Relaxed surfaces of Be8F16BCl3 (Pmm2)

Miller indices refer to the conventional cell with roughly a = 11.8 Å, b = 5.1 Å, c = 8.8 Å. A slab's termination, or an adsorbate's site, needn't be the most stable one. Unless it was free, the lattice is the bulk crystal's, which may come from another functional.

A (100) slab (1 B, 8 Be, 3 Cl and 16 F atoms), relaxed in r2SCAN with the first 11 atoms held:
28
Lattice="5.0641 0 0 0 8.7748 0 0 0 23.0878" pbc="T T F"
Be 2.532 1.476 10.378
Be 0 2.936 10.38
Be 0 5.858 10.378
Be 2.532 7.323 10.378
F 2.532 0.011 10.872
F 1.267 2.207 10.877
F 3.797 2.207 10.877
F 0 4.399 10.878
F 1.265 6.594 10.877
F 3.799 6.594 10.877
Cl 0 8.609 13.309
F 2.532 0.01 6.773
F 1.266 2.204 6.771
F 3.798 2.204 6.771
F 0 4.398 6.771
F 1.266 6.591 6.77
F 3.798 6.591 6.77
Be 2.532 1.473 7.27
Be 0 2.935 7.27
Be 0 5.86 7.269
Be 2.532 7.322 7.269
F 2.532 1.474 8.824
F 0 2.938 8.825
F 0 5.86 8.824
F 2.532 7.319 8.824
Cl 0 2.728 14.152
B 0 1.038 14.565
Cl 0 0.552 16.235

A (201) slab (3 B, 24 Be, 9 Cl and 48 F atoms), relaxed in r2SCAN with the first 35 atoms held:
84
Lattice="5.0641 0 0 0 21.2481 0 0 0 28.0741" pbc="T T F"
Be 2.532 0.171 10.952
F 1.267 15.161 11.046
F 3.797 15.161 11.046
Be 0 16.042 11.047
F 2.532 1.658 11.367
F 0 19.336 11.41
Cl 0 11.829 11.717
F 2.532 20.539 12.232
F 0 16.97 12.283
Be 2.532 2.59 12.601
F 1.267 3.474 12.602
F 3.797 3.474 12.602
Be 0 18.457 12.693
Be 0 3.796 13.423
B 0 11.702 13.452
F 1.265 18.783 13.52
F 3.799 18.783 13.52
Be 2.532 19.668 13.518
F 0 5.286 13.837
F 2.532 1.712 13.884
Cl 0 10.133 14.202
Cl 0 13.139 14.433
F 0 2.921 14.71
F 2.532 20.597 14.751
Be 0 6.209 15.072
F 1.265 7.098 15.074
F 3.799 7.098 15.074
Be 2.532 0.837 15.169
Be 2.532 7.419 15.899
F 1.267 1.16 15.993
F 3.797 1.16 15.993
Be 0 2.042 15.993
F 2.532 8.906 16.314
F 0 5.335 16.357
Cl 0 19.077 16.664
F 1.251 13.21 7.121
F 3.814 13.21 7.121
F 2.532 15.387 7.099
Cl 0 5.245 7.267
Be 0 12.527 7.643
Be 2.532 13.928 7.621
F 1.246 17.543 7.565
F 3.818 17.543 7.565
Be 2.532 16.757 7.844
Be 0 17.826 8.449
F 0 11.467 8.551
B 0 4.68 8.914
F 0 19.295 8.897
Cl 0 2.969 9.24
F 2.532 13.964 9.171
F 2.532 16.447 9.36
F 0 16.899 9.715
Be 0 20.219 10.136
F 1.266 21.101 10.125
F 3.799 21.101 10.125
Cl 0 5.819 10.225
Be 2.532 15.142 10.193
F 0 2.975 17.231
F 2.532 6.542 17.175
Be 2.532 9.872 17.511
F 1.285 10.79 17.465
F 3.78 10.79 17.465
Be 0 4.461 17.644
Be 0 10.81 18.301
B 0 19.297 18.394
F 1.265 4.795 18.472
F 3.799 4.795 18.472
Be 2.532 5.676 18.462
F 2.532 9.045 18.845
Cl 0 20.913 19.05
F 0 9.51 19.151
F 0 12.001 19.308
Cl 0 17.923 19.449
F 2.532 6.638 19.676
Be 2.532 8.116 20.109
Be 0 9.214 20.674
Be 0 12.05 20.859
F 2.532 14.987 20.923
F 1.28 8.42 20.973
F 3.784 8.42 20.973
Be 2.532 13.618 21.191
F 1.282 12.772 21.349
F 3.782 12.772 21.349
F 0 10.595 21.395

A (110) slab (3 B, 24 Be, 9 Cl and 48 F atoms), relaxed in r2SCAN with the first 30 atoms held:
84
Lattice="8.7748 0 0 0 13.0053 0 0 0 27.5333" pbc="T T F"
F 2.938 11.033 11.434
F 5.861 11.033 11.434
F 2.207 8.649 11.802
F 6.594 8.649 11.8
Be 2.936 12.467 12.04
Be 5.858 12.465 12.04
F 4.399 12.925 12.234
F 0.011 8.161 12.969
Cl 8.609 2.159 13.181
Be 1.476 8.616 13.161
Be 7.323 8.616 13.162
F 2.207 12.431 13.401
F 6.594 12.432 13.399
B 0.707 3.545 13.767
Cl 2.447 3.545 13.767
F 1.474 10.047 13.767
F 7.318 10.047 13.767
F 2.207 7.664 14.132
F 6.594 7.663 14.134
Cl 8.609 4.93 14.352
Be 1.476 11.479 14.372
Be 7.323 11.478 14.372
F 0.011 11.934 14.564
F 4.399 7.17 15.299
Be 2.936 7.628 15.493
Be 5.858 7.63 15.494
F 2.207 11.446 15.731
F 6.594 11.445 15.733
F 2.938 9.061 16.099
F 5.861 9.061 16.099
F 6.454 0.35 5.972
Be 6.083 12.815 7.23
F 4.426 12.728 7.436
F 2.288 11.303 7.539
F 6.535 11.302 7.529
Be 3.018 12.598 7.738
F 0.008 10.166 8.195
F 2.284 0.637 8.528
F 6.534 0.643 8.528
Be 7.351 10.66 8.646
Be 1.392 10.612 8.677
F 2.232 9.571 9.432
F 6.578 9.564 9.432
Cl 2.846 6.116 9.463
Cl 8.721 6.948 9.565
B 1.172 5.725 9.72
F 1.235 11.775 9.68
F 7.596 11.763 9.7
Be 1.39 0.298 9.817
Be 7.344 0.281 9.767
F 0.003 0.952 9.809
Cl 0.713 4.096 10.136
F 4.403 9.143 10.64
Be 2.943 9.587 10.825
Be 5.871 9.596 10.817
F 2.224 0.484 11.092
F 6.572 0.476 11.097
F 2.228 6.613 16.439
F 6.577 6.608 16.439
Be 2.928 10.5 16.72
Be 5.857 10.507 16.704
F 4.399 10.951 16.895
Cl 0.813 3.011 17.392
F 0.015 6.139 17.728
Be 7.407 6.798 17.719
B 1.228 1.375 17.821
Be 1.454 6.805 17.766
F 1.198 8.328 17.837
F 7.56 8.326 17.851
Cl 8.746 0.18 17.964
Cl 2.888 0.946 18.1
F 2.232 10.517 18.106
F 6.58 10.54 18.096
Be 1.448 9.433 18.891
Be 7.406 9.487 18.855
F 2.264 6.442 19.006
F 6.505 6.461 19.003
F 0.014 9.929 19.341
Be 5.77 7.503 19.796
F 2.255 8.785 20.012
F 6.497 8.802 19.986
F 4.368 7.364 20.113
Be 2.706 7.272 20.308
F 2.33 6.727 21.563

A (101) slab (2 B, 16 Be, 6 Cl and 32 F atoms), relaxed in r2SCAN with the first 20 atoms held:
56
Lattice="5.0641 0 0 0 14.8489 0 0 0 27.1729" pbc="T T F"
F 0 8.649 11.226
F 0 6.128 11.261
Be 2.532 10.766 11.488
Cl 0 1.8 12.011
Be 0 7.394 12.142
F 2.532 9.51 12.401
F 2.532 12.03 12.375
F 1.265 7.425 13.031
F 3.799 7.425 13.031
Be 2.532 8.26 13.324
Be 2.532 12.497 13.849
F 1.267 13.331 14.144
F 3.797 13.331 14.144
F 2.532 8.725 14.796
F 2.532 11.242 14.766
Be 0 13.361 15.026
Be 2.532 9.989 15.686
F 0 12.107 15.947
F 0 14.627 15.912
Cl 0 6.654 16.093
F 1.272 8.114 7.078
F 3.792 8.114 7.078
Be 2.532 7.331 7.201
F 2.532 5.945 7.578
F 2.532 3.384 7.763
Be 0 8.153 8.008
Be 2.532 4.538 8.592
F 0 9.434 8.831
F 0 6.915 8.878
Cl 0 1.562 9.006
F 1.282 4.841 9.497
F 3.782 4.841 9.497
Be 0 5.593 9.805
Be 0 9.907 10.327
B 0 0.824 10.563
F 1.271 10.729 10.591
F 3.794 10.729 10.591
Cl 0 13.929 10.717
F 1.273 10.032 16.581
F 3.791 10.032 16.581
Be 0 10.846 16.85
Be 0 0.32 17.361
F 1.279 1.082 17.662
F 3.785 1.082 17.662
B 0 6.343 17.814
F 0 11.335 18.344
F 0 13.858 18.294
Cl 0 4.734 18.426
Be 2.532 1.395 18.56
Cl 0 7.707 18.914
Be 0 12.618 19.163
F 2.532 2.567 19.36
F 2.532 14.845 19.593
Be 2.532 13.457 19.966
F 1.274 12.669 20.091
F 3.79 12.669 20.091
